Relaxed surfaces of AgBi5La6 (C2/m)

Miller indices refer to the conventional cell with roughly a = 8.1 Å, b = 14.0 Å, c = 8.1 Å, beta = 109.3°. A slab's termination, or an adsorbate's site, needn't be the most stable one. Unless it was free, the lattice is the bulk crystal's, which may come from another functional.

A (131) slab (4 Ag, 20 Bi and 24 La atoms), relaxed in r2SCAN:
48
Lattice="10.4733 0 0 4.2097 12.5424 0 0 0 25.6785" pbc="T T F"
Bi 11.528 3.166 7.727
Bi 5.304 5.239 7.747
Bi 13.607 9.409 7.743
Bi 7.38 11.465 7.703
Bi 7.371 1.045 7.799
La 4.191 2.078 7.995
La 8.39 4.081 8.005
La 2.225 6.231 8.025
La 6.205 8.42 8.012
La 10.541 10.558 7.992
La 0.054 0.011 8.055
Ag 9.453 7.322 8.076
La 1.097 3.167 11.143
La 5.291 5.229 11.103
La 7.389 11.488 11.115
La 7.312 1.064 11.188
Bi 4.209 2.089 11.216
Bi 8.421 4.164 11.196
Bi 2.132 6.266 11.241
La 9.441 7.307 11.246
Bi 6.3 8.378 11.209
La 13.617 9.371 11.164
Bi 10.501 10.455 11.176
Ag 4.239 12.537 11.262
Ag 5.238 5.232 14.416
La 10.509 10.463 14.433
Bi 7.345 11.503 14.438
Bi 7.319 1.064 14.483
La 4.17 2.061 14.535
Bi 1.058 3.138 14.462
La 8.429 4.163 14.491
Bi 9.45 7.315 14.502
La 6.333 8.399 14.515
Bi 3.177 9.392 14.47
La 12.561 6.282 14.564
La 14.66 12.54 14.576
La 5.213 5.216 17.623
Ag 10.497 10.448 17.603
La 7.351 1.146 17.673
La 1.076 3.149 17.683
La 9.41 7.212 17.687
La 3.272 9.349 17.666
La 7.252 11.539 17.654
Bi 8.37 4.182 17.88
Bi 6.343 8.361 17.935
Bi 14.646 12.531 17.931
Bi 4.212 2.061 17.951
Bi 12.571 6.305 17.976

A (10-1) slab (4 Ag, 20 Bi and 24 La atoms), relaxed in r2SCAN:
48
Lattice="9.3905 0 0 0 13.9977 0 0 0 25.6859" pbc="T T F"
Bi 2.317 2.385 7.716
Bi 7.016 6.999 7.703
Bi 2.317 11.613 7.716
Bi 6.994 2.3 7.8
Bi 6.994 11.698 7.8
La 9.384 0 7.988
La 4.731 4.588 8.009
La 9.275 4.582 8.018
La 4.731 9.41 8.009
La 9.275 9.416 8.018
La 4.616 0 8.074
Ag 2.296 6.999 8.091
La 2.294 2.354 11.125
La 7.008 6.999 11.07
La 2.294 11.643 11.125
Bi 9.365 0 11.179
La 7.031 2.343 11.196
Bi 4.664 4.651 11.198
Bi 9.351 4.659 11.236
Bi 4.664 9.347 11.198
Bi 9.351 9.339 11.236
La 7.031 11.654 11.196
Ag 4.651 0 11.279
La 2.316 6.999 11.255
La 9.364 0 14.431
Ag 7.028 6.999 14.407
Bi 2.328 2.34 14.45
Bi 7.015 2.348 14.488
La 4.648 4.656 14.49
Bi 2.314 6.999 14.507
La 4.648 9.342 14.49
Bi 7.015 11.649 14.488
Bi 2.328 11.657 14.45
La 4.672 0 14.615
La 9.385 4.644 14.56
La 9.385 9.353 14.56
Ag 9.383 0 17.595
La 7.063 6.999 17.612
La 2.404 2.417 17.668
La 6.948 2.411 17.677
La 2.296 6.999 17.697
La 2.404 11.581 17.668
La 6.948 11.587 17.677
Bi 4.686 4.699 17.885
Bi 4.686 9.299 17.885
Bi 4.664 0 17.983
Bi 9.362 4.614 17.97
Bi 9.362 9.383 17.97
